Relaxed point defects in Lu2Zr2O7 (Fd-3m)

Each is one defect in a periodic cell, named by the atoms that it adds and removes. Nearby atoms may have rearranged, and its site needn't be the most stable one. Unless it was free, the lattice is the bulk crystal's, which may come from another functional.

One Zr vacancy (Lu16O56Zr15, charge -4), loosely relaxed in r2SCAN:
87
Lattice="0 10.3972 0 -10.3972 0 0 0 0 10.3972" pbc="T T T"
Lu -7.75 2.643 0.045
Zr -0.001 5.196 0
Zr -7.794 7.793 0.001
O -1.262 3.858 0.952
O -6.533 9.133 0.955
O -3.906 6.493 1.228
O -9.095 1.313 1.306
O -6.073 1.332 1.323
O -1.679 1.279 1.279
O -3.92 3.591 1.258
O -9.065 4.309 1.333
O -6.813 6.473 1.262
O -0.957 6.53 1.272
O -9.109 8.731 1.291
O -3.861 9.43 1.261
O -6.49 3.905 1.702
O -1.28 9.113 1.676
Lu -7.754 0.058 2.643
Zr -10.395 7.791 2.608
Zr -2.608 10.395 2.602
Lu -10.329 2.658 2.658
Zr -5.124 2.701 2.694
Lu -2.688 5.19 2.68
Zr -7.69 5.268 2.703
Lu -5.205 7.71 2.688
O -3.919 1.265 3.59
O -9.131 6.473 3.588
O -3.976 3.849 3.845
O -1.263 0.956 3.86
O -6.489 1.702 3.898
O -8.696 3.907 3.908
O -1.229 3.903 3.909
O -6.543 6.415 3.851
O -1.252 6.81 3.934
O -9.431 9.131 3.869
O -3.595 9.139 3.923
O -6.501 9.17 3.905
O -3.844 6.546 3.96
O -9.066 1.334 4.303
Zr -2.707 7.693 5.122
Zr 0 0.002 5.2
Lu -2.694 2.675 5.181
Lu 0.001 5.197 5.205
Lu -7.714 7.698 5.192
Lu -5.202 10.395 5.203
Zr -7.687 2.7 5.269
O -1.346 9.075 6.091
O -6.536 3.84 6.422
O -6.822 1.249 6.463
O -3.905 1.222 6.494
O -0.955 1.273 6.532
O -9.124 3.584 6.476
O -3.836 3.963 6.54
O -9.17 6.486 6.496
O -6.43 6.538 6.548
O -1.716 6.495 6.494
O -3.919 8.688 6.483
O -9.144 9.432 6.545
O -1.244 3.939 6.819
O -6.478 9.129 6.815
Lu -5.186 2.687 7.715
Zr -2.703 5.121 7.694
Lu -7.711 5.18 7.705
Zr -5.276 7.684 7.693
Lu -2.658 10.327 7.744
Zr -7.794 -0.001 7.793
Zr -10.393 2.608 7.794
Lu -0.048 7.745 7.751
O -9.102 1.294 8.738
O -3.916 6.478 8.693
O -6.527 0.955 9.125
O -1.275 1.679 9.115
O -9.426 3.869 9.132
O -3.596 3.914 9.128
O -1.342 6.089 9.073
O -6.476 6.81 9.14
O -8.732 9.118 9.12
O -4.3 9.055 9.061
O -1.31 9.082 9.086
O -6.493 3.904 9.172
O -3.854 1.255 9.434
O -9.141 6.541 9.438
Lu -2.654 7.739 10.334
Lu -0.005 -0.001 10.394
Zr -2.605 2.602 10.394
Lu -5.197 5.199 10.395
Zr -5.194 10.393 10.391

One Zr vacancy (Lu16O56Zr15, charge -3, atomic moments summing to 0.9 μB), loosely relaxed in r2SCAN:
87
Lattice="0 10.3972 0 -10.3972 0 0 0 0 10.3972" pbc="T T T"
Lu -0.005 0.002 0.003
Lu -7.765 2.63 0.034
Zr -0.002 5.199 0.003
Zr -7.797 7.796 0
O -1.26 3.858 0.957
O -6.531 9.135 0.954
O -3.901 6.494 1.219
O -9.09 1.306 1.308
O -6.07 1.333 1.325
O -1.684 1.275 1.276
O -3.91 3.594 1.268
O -9.064 4.312 1.337
O -6.811 6.483 1.269
O -0.957 6.533 1.27
O -9.105 8.73 1.295
O -3.857 9.43 1.257
O -6.483 3.912 1.705
O -1.274 9.117 1.676
Lu -7.763 0.043 2.638
Lu -10.327 2.648 2.648
Zr -10.394 7.795 2.607
Zr -2.602 10.393 2.6
Zr -5.135 2.689 2.683
Lu -2.666 5.189 2.658
Zr -7.699 5.26 2.693
Lu -5.205 7.725 2.661
O -3.91 1.272 3.592
O -9.121 6.483 3.592
O -1.261 0.957 3.86
O -6.484 1.703 3.905
O -8.696 3.911 3.912
O -3.967 3.86 3.853
O -1.223 3.897 3.9
O -6.531 6.424 3.856
O -1.268 6.81 3.924
O -9.432 9.133 3.873
O -3.598 9.12 3.909
O -6.503 9.168 3.897
O -3.857 6.532 3.957
O -9.063 1.336 4.308
Zr -2.694 7.706 5.136
Zr -0.002 0.003 5.2
Lu -2.67 2.658 5.185
Lu -0.003 5.2 5.203
Lu -7.728 7.716 5.194
Lu -5.206 10.389 5.199
Zr -7.697 2.69 5.258
O -1.351 9.075 6.083
O -6.527 3.85 6.431
O -3.901 1.215 6.493
O -6.818 1.262 6.473
O -0.953 1.271 6.533
O -9.111 3.589 6.485
O -3.846 3.956 6.531
O -9.178 6.497 6.501
O -6.433 6.528 6.537
O -1.717 6.493 6.492
O -3.926 8.687 6.478
O -9.151 9.437 6.548
O -1.252 3.931 6.819
O -6.491 9.121 6.814
Lu -5.182 2.666 7.733
Zr -2.695 5.131 7.703
Lu -7.729 5.189 7.725
Zr -5.273 7.691 7.699
Lu -2.65 10.328 7.75
Zr -10.392 2.606 7.796
Lu -0.044 7.761 7.767
Zr -7.798 10.396 7.797
O -9.099 1.296 8.74
O -3.924 6.473 8.693
O -6.525 0.954 9.128
O -1.268 1.679 9.12
O -9.427 3.873 9.134
O -3.601 3.903 9.12
O -1.348 6.082 9.074
O -6.491 6.806 9.127
O -8.733 9.123 9.123
O -4.303 9.053 9.056
O -1.309 9.09 9.092
O -6.499 3.893 9.172
O -3.852 1.251 9.429
O -9.151 6.549 9.439
Lu -2.646 7.75 10.338
Zr -2.6 2.599 10.394
Lu -5.203 5.196 10.393
Zr -5.191 10.391 10.391

One interstitial Lu atom (Lu17O56Zr16, charge +3), loosely relaxed in r2SCAN:
89
Lattice="0 10.3972 0 -10.3972 0 0 0 0 10.3972" pbc="T T T"
O -1.292 3.897 0.933
O -6.496 9.095 0.935
O -9.121 1.279 1.269
O -6.204 1.27 1.269
O -1.692 1.333 1.332
O -3.866 3.622 1.266
O -9.119 4.195 1.268
O -6.783 6.523 1.261
O -3.872 6.526 1.266
O -0.92 6.467 1.328
O -9.065 8.716 1.325
O -3.927 9.475 1.326
O -1.296 9.099 1.55
O -6.499 3.888 1.751
Zr -4.955 2.369 2.35
Zr -8.019 5.433 2.365
Lu -0.017 2.582 2.579
Lu -2.577 5.224 2.571
Lu -5.174 7.82 2.57
Zr -0.036 7.839 2.594
Lu -7.815 10.382 2.581
Zr -2.554 10.353 2.597
O -3.875 1.27 3.6
O -9.118 6.526 3.604
O -1.302 0.938 3.899
O -6.501 1.727 3.898
O -8.65 3.888 3.893
Lu -6.501 3.868 3.902
O -4.353 3.887 3.897
O -1.303 3.901 3.894
O -6.489 6.023 3.885
O -1.292 6.866 3.898
O -9.455 9.099 3.894
O -6.498 9.09 3.893
O -3.537 9.097 3.895
O -9.128 1.271 4.186
O -3.865 6.52 4.178
Lu -2.582 2.583 5.215
Lu -0.028 5.224 5.216
Lu -7.825 7.835 5.223
Zr -2.557 7.839 5.195
Lu -5.183 10.382 5.211
Zr -0.047 10.351 5.195
Zr -8.051 2.364 5.443
Zr -4.974 5.437 5.416
O -6.518 3.907 6.046
O -1.301 9.097 6.245
O -6.79 1.28 6.524
O -3.87 1.273 6.521
O -0.902 1.331 6.464
O -9.138 3.621 6.522
O -3.884 4.194 6.518
O -9.122 6.526 6.518
O -6.213 6.534 6.511
O -1.682 6.463 6.461
O -3.932 8.705 6.459
O -9.061 9.481 6.459
O -1.312 3.892 6.853
O -6.495 9.106 6.851
Lu -5.173 2.572 7.826
Zr -0.048 2.603 7.843
Lu -7.811 5.213 7.802
Zr -2.566 5.199 7.832
Zr -5.199 7.843 7.834
Lu -0.013 7.805 7.815
Zr -7.797 10.359 7.838
Lu -2.582 10.377 7.807
O -9.061 1.339 8.7
O -3.942 6.461 8.708
O -6.494 0.936 9.094
O -1.3 1.546 9.095
O -9.457 3.902 9.095
O -6.495 3.899 9.095
O -3.535 3.894 9.09
O -1.306 6.24 9.093
O -6.506 6.866 9.084
O -8.845 9.104 9.095
O -4.15 9.099 9.09
O -1.296 9.095 9.096
O -3.933 1.335 9.488
O -9.075 6.476 9.474
Lu -7.82 2.586 10.371
Zr -2.552 2.599 10.353
Lu -5.176 5.225 10.366
Zr -0.041 5.203 10.351
Zr -7.8 7.839 10.35
Lu -2.582 7.816 10.382
Zr -5.197 10.351 10.352
Lu -0.01 10.378 10.385

One interstitial Zr atom (Lu16O56Zr17, charge +4), loosely relaxed in r2SCAN:
89
Lattice="0 10.3972 0 -10.3972 0 0 0 0 10.3972" pbc="T T T"
Zr -7.744 7.867 0.118
Zr -5.039 0.165 0.281
O -1.343 3.71 0.926
O -6.423 9.213 0.948
O -1.887 1.204 0.996
O -3.919 3.358 0.999
O -9.231 1.351 1.266
O -6.521 1.38 1.275
O -3.869 6.375 1.3
O -3.855 9.072 1.283
O -6.383 4.125 1.442
O -9.146 4.413 1.364
O -0.852 6.41 1.36
O -1.13 9.153 1.402
O -8.936 8.793 1.499
O -6.847 6.729 1.551
O -4.11 1.101 2.18
Zr -2.506 2.669 2.328
Zr -5.572 2.606 2.549
Zr -10.33 7.851 2.543
Zr -2.603 10.019 2.532
Lu -7.799 -0.001 2.565
Zr -7.712 5.284 2.576
Lu -5.21 7.819 2.589
Lu -9.839 2.802 2.668
Lu -2.446 5.744 2.716
O -7.818 3.46 3.485
O -1.733 7.756 3.496
O -1.752 1.179 3.716
O -3.998 3.459 3.71
O -1.227 3.962 3.684
O -9.309 6.299 3.7
O -6.642 8.98 3.88
O -6.319 1.341 3.992
O -3.86 9.281 3.997
O -9.565 9.006 4.112
O -9.11 1.318 4.173
O -6.613 6.06 4.183
O -3.902 6.506 4.195
Lu -7.922 7.733 5.101
Zr -0.087 0.123 5.22
Zr -5.075 5.117 5.246
Zr -7.662 2.471 5.257
Zr -2.724 7.944 5.268
Lu -5.418 10.179 5.324
Lu -2.667 2.53 5.362
Lu -10.297 5.303 5.352
O -6.11 3.548 5.993
O -1.646 9.493 5.999
O -0.772 1.907 6.159
O -3.266 4.428 6.152
O -9.107 3.68 6.299
O -1.507 6.508 6.315
O -3.975 1.225 6.417
O -6.904 1.123 6.56
O -9.031 6.552 6.622
O -4.068 8.697 6.576
O -9.427 9.818 6.729
O -5.689 6.123 6.808
O -6.759 8.814 6.861
Lu -5.343 2.368 7.846
Zr -10.239 2.61 7.84
Zr -2.596 5.361 7.844
Zr -7.822 10.302 7.93
Lu -2.832 10.252 7.855
Lu -10.286 7.832 8.038
Zr -5.272 7.774 7.958
Lu -7.749 5.321 8.058
O -1.244 3.955 8.579
O -9.035 1.365 8.817
O -1.271 1.375 8.782
O -3.813 3.92 8.775
O -3.815 6.563 8.865
O -6.491 3.817 9.025
O -1.383 9.091 9.012
O -9.168 3.944 9.085
O -1.247 6.414 9.091
O -6.46 0.87 9.163
O -8.84 9.095 9.234
O -4.328 9.147 9.174
O -3.914 1.294 9.279
O -6.495 6.765 9.263
O -9.08 6.514 9.552
Zr -2.517 2.67 9.794
Lu -0.154 0.107 10.32
Lu -7.794 2.552 10.28
Lu -5.06 5.047 10.316
Zr -0.085 5.101 10.256
Lu -2.609 7.794 10.326

Lu in place of one O atom (Lu17O55Zr16, charge +1), loosely relaxed in r2SCAN:
88
Lattice="0 10.3972 0 -10.3972 0 0 0 0 10.3972" pbc="T T T"
Lu -2.68 7.72 0.037
O -0.737 3.479 0.533
O -6.923 9.658 0.522
O -1.66 0.813 1.203
O -1.321 6.286 1.214
O -9.592 8.729 1.198
O -4.116 9.092 1.216
O -6.411 4 1.4
O -4.098 6.308 1.428
O -5.249 1.043 1.506
O -9.378 5.199 1.526
O -3.384 3.306 1.609
O -7.108 7.033 1.629
Lu -7.263 0.246 2.463
Lu -10.155 3.128 2.469
Zr -0.053 7.269 2.527
O -1.669 8.727 2.46
Zr -3.112 10.336 2.529
Lu -0.085 10.304 2.543
Zr -5.096 2.756 2.616
Zr -7.647 5.311 2.621
Lu -2.74 5.207 2.78
Lu -5.194 7.66 2.785
O -6.618 1.884 3.639
O -8.518 3.781 3.637
O -4.025 1.303 3.768
O -9.093 6.37 3.792
O -9.241 1.159 3.929
O -1.232 3.764 3.909
O -1.313 6.515 3.931
O -3.88 9.083 3.934
O -6.633 9.168 3.908
O -1.544 0.574 3.992
O -4.225 3.943 3.997
O -6.451 6.17 4.001
O -9.822 8.85 3.992
O -3.865 6.53 4.287
Lu -2.594 2.327 5.03
Lu -8.072 7.812 5.038
Zr -2.434 7.96 5.017
Zr -7.931 2.467 5.161
Zr -5.164 5.228 5.349
Lu -0.171 5.244 5.391
Lu -5.158 10.212 5.391
Zr -10.316 0.09 5.464
O -6.528 3.859 6.027
O -6.663 1.286 6.312
O -9.1 3.738 6.321
O -1.075 1.497 6.39
O -1.8 6.531 6.406
O -3.872 8.579 6.405
O -1.252 9.155 6.36
O -8.916 9.325 6.391
O -3.855 1.197 6.508
O -9.191 6.544 6.518
O -3.918 4.217 6.659
O -6.172 6.462 6.669
O -1.087 4.098 7.187
O -6.314 9.289 7.169
Lu -5.222 2.561 7.579
Lu -7.832 5.177 7.595
Zr -7.853 0.168 7.659
Zr -10.224 2.547 7.664
Zr -2.581 5.244 7.824
Zr -5.157 7.809 7.829
Lu -2.563 0.004 7.859
Lu 0.001 7.835 7.855
O -8.977 1.415 8.91
O -1.209 1.505 8.948
O -6.352 4.033 8.882
O -3.846 6.548 8.866
O -8.893 9.183 8.947
O -6.426 1.234 9.013
O -9.153 3.967 9.031
O -1.241 6.344 9.024
O -4.058 9.155 9.02
O -1.329 9.071 9.244
O -3.828 1.363 9.332
O -9.032 6.563 9.328
O -3.315 4.065 9.396
O -6.331 7.066 9.406
Lu -10.304 0.089 10.018
Lu -7.641 2.742 10.059
Zr -0.005 5.242 10.162
Lu -5.101 5.279 10.205
Zr -5.16 10.394 10.158
Zr -2.456 2.495 10.373
Zr -7.904 7.936 10.374

Lu in place of one O atom (Lu17O55Zr16, charge +3), loosely relaxed in r2SCAN:
88
Lattice="0 10.3972 0 -10.3972 0 0 0 0 10.3972" pbc="T T T"
Lu -2.496 7.792 0.066
O -6.532 9.569 0.997
O -1.289 3.863 1.084
O -9.142 4.21 1.142
O -3.901 10.048 1.086
O -8.937 1.345 1.248
O -1.31 1.291 1.308
O -6.532 3.727 1.306
O -0.96 6.371 1.306
O -9.178 8.791 1.336
O -3.867 3.793 1.353
O -6.828 6.624 1.355
O -3.876 6.59 1.39
O -1.462 8.891 1.739
Zr -7.824 5.091 2.389
Zr -2.388 0.101 2.492
Lu -10.278 2.707 2.476
Lu -2.43 5.129 2.556
Zr -0.02 7.647 2.561
Zr -5.139 3.123 2.746
Lu -8.274 10.306 2.683
Lu -5.332 10.318 2.68
Lu -5.264 7.245 2.83
O -3.898 1.51 2.959
O -6.535 1.607 3.427
O -6.048 5.14 3.477
O -8.82 6.581 3.455
O -8.707 3.867 3.74
O -3.757 9.206 3.768
O -1.191 3.814 3.859
O -1.266 6.715 3.942
O -9.703 9.044 3.952
O -6.591 9.021 3.979
O -1.468 0.845 4.106
O -9.177 1.262 4.189
O -3.923 3.883 4.155
O -3.987 6.552 4.411
Zr -7.86 2.617 5.11
Lu -2.503 2.521 5.198
Lu -8.12 7.827 5.166
Zr -2.57 7.823 5.166
Zr -0.017 0.044 5.346
Lu -0.157 5.104 5.287
Zr -5.147 5.132 5.375
Lu -5.273 10.173 5.752
O -6.663 3.985 6.118
O -9.274 3.357 6.312
O -6.277 6.735 6.278
O -1.262 9.05 6.263
O -6.834 1.25 6.37
O -3.889 1.218 6.409
O -3.974 8.605 6.443
O -8.824 9.531 6.421
O -9.237 6.487 6.495
O -1.786 6.472 6.531
O -0.977 1.283 6.623
O -1.417 3.884 6.64
O -4.033 4.191 6.708
Lu -7.764 5.314 7.741
Lu -2.441 0.035 7.861
Zr -7.826 0.21 7.904
Lu -5.156 2.642 7.866
Zr -0.161 2.767 7.886
Zr -5.123 7.632 7.863
Lu -0.185 7.696 7.852
O -6.042 9.525 7.851
Zr -2.557 5.042 7.953
O -9.15 1.45 8.782
O -4.013 6.304 8.822
O -9.275 4.092 8.89
O -6.476 4.052 8.96
O -6.628 6.895 9.031
O -1.297 1.501 9.133
O -1.406 6.349 9.11
O -3.911 8.858 9.112
O -8.682 9.267 9.15
O -3.874 1.253 9.202
O -3.727 3.802 9.199
O -1.183 9.128 9.166
O -6.534 1.297 9.265
O -9.236 6.661 9.58
Zr -5.143 10.256 9.872
Lu -7.897 2.803 10.189
Zr -0.15 5.106 10.216
Lu -10.279 0.113 10.286
Zr -2.488 2.652 10.342
Lu -5.148 5.138 10.364
Zr -7.859 7.884 10.384

Lu in place of one O atom (Lu17O55Zr16, charge +5), loosely relaxed in r2SCAN:
88
Lattice="0 10.3972 0 -10.3972 0 0 0 0 10.3972" pbc="T T T"
Zr -2.429 2.596 0
Zr -7.801 7.969 0
Lu -2.595 7.802 0.192
O -1.23 4.001 0.995
O -6.397 9.167 0.995
O -0.911 6.581 1.128
O -3.817 9.485 1.129
O -6.309 1.427 1.172
O -8.97 4.088 1.172
O -1.011 1.321 1.274
O -9.077 9.388 1.274
O -3.7 3.372 1.364
O -6.328 4.069 1.443
O -3.94 6.457 1.396
O -7.026 6.698 1.364
O -1.482 8.915 2.092
Lu -7.347 0.057 2.542
Zr -5.19 2.691 2.517
Lu -10.341 3.051 2.543
Zr -7.707 5.207 2.517
Lu -10.379 0.019 2.58
Lu -2.763 5.072 2.707
Zr -0.114 7.449 2.715
Lu -5.325 7.634 2.706
Zr -2.949 10.283 2.715
O -3.818 1.47 3.515
O -8.927 6.58 3.515
O -9.073 1.324 3.602
O -6.395 1.599 3.83
O -8.798 4.003 3.83
O -4.375 4.006 3.809
O -6.392 6.022 3.809
O -1.316 6.503 3.916
O -3.894 9.081 3.916
O -1.363 3.767 3.961
O -6.631 9.035 3.96
O -1.48 0.512 4.079
O -9.884 8.917 4.079
O -3.874 6.524 4.335
Zr -7.799 2.599 5.027
Lu -2.596 2.406 5.195
Zr -5.2 5.197 5.238
Lu -7.991 7.802 5.195
Zr -2.579 7.819 5.177
Lu -0.106 5.072 5.361
Lu -5.325 10.292 5.361
Zr -0.116 10.282 5.546
O -6.535 3.862 6.106
O -7.022 1.237 6.299
O -9.16 3.377 6.3
O -0.909 1.473 6.412
O -8.924 9.488 6.413
O -3.94 1.201 6.539
O -3.862 4.148 6.461
O -9.196 6.458 6.539
O -6.25 6.535 6.461
O -1.737 6.524 6.474
O -3.873 8.66 6.474
O -1.316 9.081 6.493
O -1.209 4.007 6.975
O -6.391 9.188 6.975
Lu -5.103 2.696 7.706
Lu -7.701 5.293 7.707
Zr -7.706 0.084 7.788
Zr -10.313 2.691 7.788
Zr -2.639 5.197 7.799
Zr -5.2 7.758 7.799
Lu -0.109 7.633 7.924
Lu -2.765 10.288 7.924
O -6.329 1.158 8.927
O -8.969 1.428 8.91
O -9.239 4.068 8.928
O -3.862 6.535 8.851
O -1.231 1.6 8.991
O -6.366 4.031 8.965
O -1.211 6.022 8.992
O -8.798 9.166 8.991
O -4.375 9.186 8.992
O -3.51 3.862 9.135
O -6.535 6.888 9.135
O -1.362 9.035 9.229
O -3.702 1.236 9.617
O -9.161 6.695 9.616
Lu -10.342 0.056 9.943
Lu -7.58 2.817 10.18
Zr -5.19 0.083 10.305
Zr -10.314 5.207 10.305
Lu -5.106 5.291 10.3

Lu in place of one O atom (Lu17O55Zr16, charge +2, atomic moments summing to 0.4 μB), loosely relaxed in r2SCAN:
88
Lattice="0 10.3972 0 -10.3972 0 0 0 0 10.3972" pbc="T T T"
Lu -5.236 5.223 0.031
Zr -2.63 2.437 0.092
Zr -7.962 7.766 0.093
O -1.137 3.89 1.105
O -6.503 9.268 1.106
O -1.229 6.685 1.221
O -3.709 9.175 1.227
O -1.47 0.902 1.292
O -3.902 3.777 1.258
O -6.637 6.523 1.297
O -3.942 6.473 1.266
O -9.494 8.93 1.298
O -4.316 1.293 1.383
O -6.67 3.762 1.401
O -9.116 6.071 1.387
Lu -2.635 5.214 2.544
Lu -5.183 7.777 2.559
Lu -0.146 10.262 2.64
Zr -3.077 0.12 2.705
Zr -5.175 2.779 2.712
Lu -0.26 2.752 2.741
Zr -7.626 5.24 2.739
Zr -10.287 7.331 2.696
Lu -7.654 10.143 2.73
O -1.557 8.838 3.102
O -6.704 1.482 3.377
O -8.975 3.756 3.471
O -3.975 3.964 3.842
O -4.112 1.406 3.94
O -8.983 6.335 3.934
O -6.432 6.439 3.865
O -1.215 6.465 3.921
O -3.921 9.175 3.93
O -1.47 1.037 3.952
O -9.272 1.149 3.98
O -1.368 3.846 4.045
O -9.367 8.953 3.963
O -3.856 6.538 4.112
O -6.552 9.06 4.054
O -6.493 3.918 4.217
Zr -7.924 2.47 4.924
Zr -2.478 7.905 4.889
Zr -5.15 5.247 5.019
Lu -2.672 2.526 5.265
Lu -0.051 5.148 5.301
Lu -7.871 7.747 5.277
Lu -5.219 10.301 5.343
Zr -10.293 0.098 5.576
O -1.307 9.086 6.161
O -6.663 1.52 6.354
O -8.841 3.728 6.383
O -1.807 6.511 6.427
O -3.886 8.589 6.437
O -4.121 4.138 6.503
O -6.251 6.264 6.519
O -3.886 1.169 6.575
O -9.223 6.501 6.566
O -1.115 1.282 6.684
O -9.114 9.28 6.693
O -1.222 3.931 6.862
O -6.471 9.144 6.879
Zr -7.781 0.169 7.674
Zr -10.228 2.608 7.675
Zr -2.687 5.108 7.712
Zr -5.279 7.69 7.726
Lu -0.251 7.676 7.672
Lu -2.702 10.149 7.681
Lu -4.954 2.468 7.95
Lu -7.929 5.422 7.942
O -8.934 1.454 8.84
O -4.021 6.361 8.762
O -6.405 3.981 8.869
O -1.399 6.108 9.038
O -4.289 8.986 9.049
O -3.389 3.702 9.059
O -6.66 6.952 9.102
O -1.286 9.1 9.106
O -6.328 1.131 9.252
O -3.633 1.097 9.277
O -1.008 1.97 9.306
O -9.262 4.059 9.262
O -9.288 6.758 9.272
O -8.404 9.381 9.311
Lu -10.277 0.112 9.962
Lu -7.648 2.743 10.073
Lu -2.754 7.641 10.267
Zr -0.086 5.375 10.378
Zr -5.016 10.308 10.379

Zr in place of one O atom (Lu16O55Zr17, charge +6), loosely relaxed in r2SCAN:
88
Lattice="0 10.3972 0 -10.3972 0 0 0 0 10.3972" pbc="T T T"
Lu -2.633 7.766 0.101
O -1.252 3.998 0.996
O -6.398 9.144 0.995
O -0.928 6.599 1.15
O -3.799 9.472 1.147
O -6.275 1.415 1.185
O -8.981 4.125 1.184
O -0.881 1.328 1.269
O -9.069 9.517 1.268
O -3.715 3.385 1.365
O -3.944 6.453 1.381
O -7.011 6.681 1.364
O -6.344 4.053 1.49
O -1.376 9.025 2.03
Lu -7.307 0.047 2.549
Zr -10.335 0.055 2.537
Zr -5.182 2.677 2.537
Lu -10.345 3.095 2.548
Zr -7.719 5.216 2.537
Lu -2.769 5.082 2.698
Zr -0.13 7.465 2.731
Lu -5.316 7.628 2.697
Zr -2.941 10.266 2.73
O -9.07 1.328 3.48
O -3.801 1.449 3.532
O -8.948 6.597 3.53
O -4.349 3.978 3.844
O -6.42 6.049 3.845
O -6.4 1.6 3.851
O -8.796 3.999 3.852
O -1.336 6.563 3.934
O -3.836 9.06 3.936
O -1.372 0.572 3.968
O -1.366 3.813 3.965
O -9.825 9.025 3.973
O -6.584 9.029 3.967
O -3.897 6.501 4.326
Zr -7.779 2.618 5.058
Lu -2.631 2.501 5.231
Zr -5.208 5.189 5.242
Lu -7.899 7.767 5.232
Zr -2.62 7.776 5.218
Lu -0.099 5.085 5.366
Lu -5.315 10.299 5.366
Zr -0.129 10.264 5.535
O -6.543 3.854 6.119
O -7.004 1.238 6.318
O -9.158 3.396 6.318
O -0.923 1.452 6.394
O -1.337 9.061 6.433
O -8.944 9.473 6.397
O -3.941 1.216 6.542
O -3.883 4.142 6.483
O -9.181 6.455 6.544
O -6.255 6.513 6.482
O -1.728 6.501 6.496
O -3.896 8.669 6.495
O -1.244 3.978 6.947
O -6.419 9.153 6.947
Lu -5.132 2.667 7.732
Lu -7.73 5.263 7.73
Zr -7.719 0.063 7.781
Zr -10.333 2.679 7.78
Zr -2.643 5.188 7.807
Zr -5.21 7.754 7.807
Lu -0.101 7.628 7.914
Lu -2.77 10.295 7.914
O -6.345 1.111 8.945
O -8.982 1.416 8.873
O -9.287 4.052 8.946
O -3.883 6.514 8.853
O -1.251 1.601 8.995
O -6.393 4.004 8.991
O -1.246 6.048 9.019
O -8.796 9.144 8.994
O -4.351 9.152 9.018
O -3.522 3.855 9.143
O -6.544 6.876 9.143
O -1.368 9.029 9.184
O -3.718 1.236 9.601
O -9.163 6.681 9.605
Lu -10.346 0.047 9.902
Lu -7.603 2.794 10.203
Zr -5.182 0.064 10.318
Zr -10.334 5.216 10.318
Lu -5.134 5.266 10.326
Zr -2.459 2.617 10.376
Zr -7.781 7.941 10.378
